Relaxed surfaces of MgB4 (Pnma)

Miller indices refer to the conventional cell with roughly a = 5.5 Å, b = 4.4 Å, c = 7.5 Å. A slab's termination, or an adsorbate's site, needn't be the most stable one. Unless it was free, the lattice is the bulk crystal's, which may come from another functional.

A (210) slab (128 B and 32 Mg atoms), relaxed in r2SCAN+rVV10 with the first 60 atoms held:
160
Lattice="7.3793 0 0 0 10.3246 0 0 0 31.5406" pbc="T T F"
B 2.596 2.931 12.629
B 1.094 8.094 12.629
B 6.259 0.287 12.731
Mg 6.354 2.907 12.669
B 4.151 3.881 12.694
B 4.81 5.449 12.731
Mg 4.715 8.069 12.669
B 6.918 9.044 12.694
B 3.228 1.251 12.773
B 0.462 6.413 12.773
B 6.918 1.005 14.125
B 4.151 6.167 14.125
B 2.569 1.969 14.166
B 3.228 3.537 14.203
Mg 1.025 4.512 14.229
B 1.12 7.132 14.166
B 0.462 8.699 14.203
Mg 2.664 9.674 14.229
B 4.783 4.487 14.268
B 6.285 9.649 14.268
B 1.094 1.478 14.951
Mg 4.715 1.454 14.99
B 6.918 2.428 15.016
B 2.596 6.64 14.951
Mg 6.354 6.616 14.99
B 4.151 7.59 15.016
B 6.259 3.996 15.053
B 3.228 4.96 15.094
B 4.81 9.158 15.053
B 0.462 10.122 15.094
B 6.918 4.714 16.446
B 4.151 9.876 16.446
B 1.12 0.516 16.488
B 0.462 2.084 16.525
B 2.569 5.678 16.488
B 3.228 7.246 16.525
B 6.285 3.034 16.589
Mg 2.664 3.058 16.55
Mg 1.025 8.221 16.55
B 4.783 8.196 16.589
B 2.596 0.025 17.273
Mg 6.354 0 17.312
B 4.151 0.975 17.337
B 1.094 5.187 17.273
Mg 4.715 5.163 17.312
B 6.918 6.137 17.337
B 4.81 2.543 17.374
B 0.462 3.507 17.416
B 6.259 7.705 17.374
B 3.228 8.669 17.416
B 3.228 0.631 18.847
B 4.151 3.261 18.768
B 1.12 4.225 18.81
B 0.462 5.793 18.847
B 6.918 8.423 18.768
B 2.569 9.388 18.81
Mg 1.025 1.605 18.872
B 4.783 1.581 18.911
B 6.285 6.743 18.911
Mg 2.664 6.768 18.872
B 6.807 0.093 7.339
B 3.339 2.636 7.325
Mg 1.098 3.462 7.327
B 4.262 5.255 7.339
B 0.351 7.798 7.325
Mg 2.592 8.624 7.327
B 2.389 1.441 7.363
B 4.753 3.706 7.368
B 1.301 6.603 7.363
B 6.316 8.868 7.368
B 1.036 0.628 7.952
Mg 4.689 0.737 7.952
B 6.891 1.598 8.01
B 6.278 3.182 8.023
B 2.654 5.791 7.952
Mg 6.38 5.899 7.952
B 4.178 6.76 8.01
B 4.791 8.344 8.023
B 3.326 4.139 8.232
B 0.363 9.302 8.232
B 0.494 1.282 9.541
B 6.919 3.91 9.468
B 3.195 6.444 9.541
B 4.15 9.073 9.468
B 6.313 2.237 9.613
B 2.543 4.874 9.554
B 4.756 7.4 9.613
B 1.147 10.037 9.554
Mg 2.699 2.274 9.717
Mg 0.99 7.437 9.717
B 1.077 4.397 10.311
Mg 4.733 4.389 10.308
B 2.613 9.56 10.311
Mg 6.336 9.552 10.308
B 4.166 0.171 10.368
B 4.846 1.732 10.418
B 0.468 2.712 10.436
B 6.903 5.333 10.368
B 6.223 6.894 10.418
B 3.222 7.874 10.436
B 4.167 2.457 11.806
B 1.119 3.422 11.841
B 6.901 7.62 11.806
B 2.57 8.584 11.841
Mg 1.022 0.788 11.902
B 0.45 4.99 11.877
Mg 2.668 5.95 11.902
B 3.24 10.152 11.877
B 4.794 0.778 11.953
B 6.275 5.941 11.953
B 2.585 3.734 19.587
Mg 6.357 3.724 19.638
B 1.104 8.896 19.587
Mg 4.712 8.886 19.638
B 6.26 1.09 19.7
B 3.212 2.055 19.734
B 4.139 4.684 19.663
B 4.809 6.252 19.7
B 0.478 7.217 19.734
B 6.93 9.847 19.663
B 6.912 1.8 21.104
B 2.534 2.78 21.122
B 4.157 6.963 21.104
B 1.156 7.943 21.122
Mg 2.646 0.123 21.233
B 6.302 0.115 21.229
B 3.214 4.341 21.173
Mg 1.044 5.285 21.233
B 4.766 5.277 21.229
B 0.476 9.504 21.173
Mg 4.68 2.238 21.824
Mg 6.389 7.4 21.824
B 1.066 2.275 21.927
B 2.623 7.437 21.927
B 6.885 3.23 22
B 6.232 4.8 21.987
B 4.184 8.393 22
B 4.837 9.962 21.987
B 0.461 0.602 22.072
B 3.229 5.764 22.072
B 4.053 0.373 23.308
B 7.016 5.535 23.308
B 1.101 1.33 23.517
B 0.488 2.914 23.531
B 2.589 6.493 23.517
B 3.202 8.076 23.531
Mg 2.691 3.775 23.589
B 6.343 3.884 23.589
Mg 0.999 8.938 23.589
B 4.725 9.046 23.589
B 2.626 0.806 24.173
Mg 6.281 1.05 24.214
B 4.04 1.876 24.216
B 4.99 3.071 24.178
B 0.572 4.419 24.201
B 1.064 5.969 24.173
Mg 4.788 6.213 24.214
B 7.028 7.039 24.216
B 6.078 8.233 24.178
B 3.117 9.581 24.201
